Relaxed crystal structures

Cs2PtP2 (Cmcm), relaxed in r2SCAN+rVV10:
{"group": "Cmcm", "cell": {"a": 6.758, "b": 14.759, "c": 6.25}, "sites": [["Cs", "4c", 0, 0.2119, 0.25], ["Cs", "4c", 0, 0.5841, 0.25], ["Pt", "4a", 0, 0, 0], ["P", "8g", 0.1614, 0.9011, 0.25]]}

Cs2NiP2 (Cmcm), relaxed in r2SCAN+rVV10:
{"group": "Cmcm", "cell": {"a": 6.905, "b": 14.372, "c": 5.87}, "sites": [["Cs", "4c", 0, 0.213, 0.25], ["Cs", "4c", 0, 0.5912, 0.25], ["Ni", "4a", 0, 0, 0], ["P", "8g", 0.1573, 0.9105, 0.25]]}
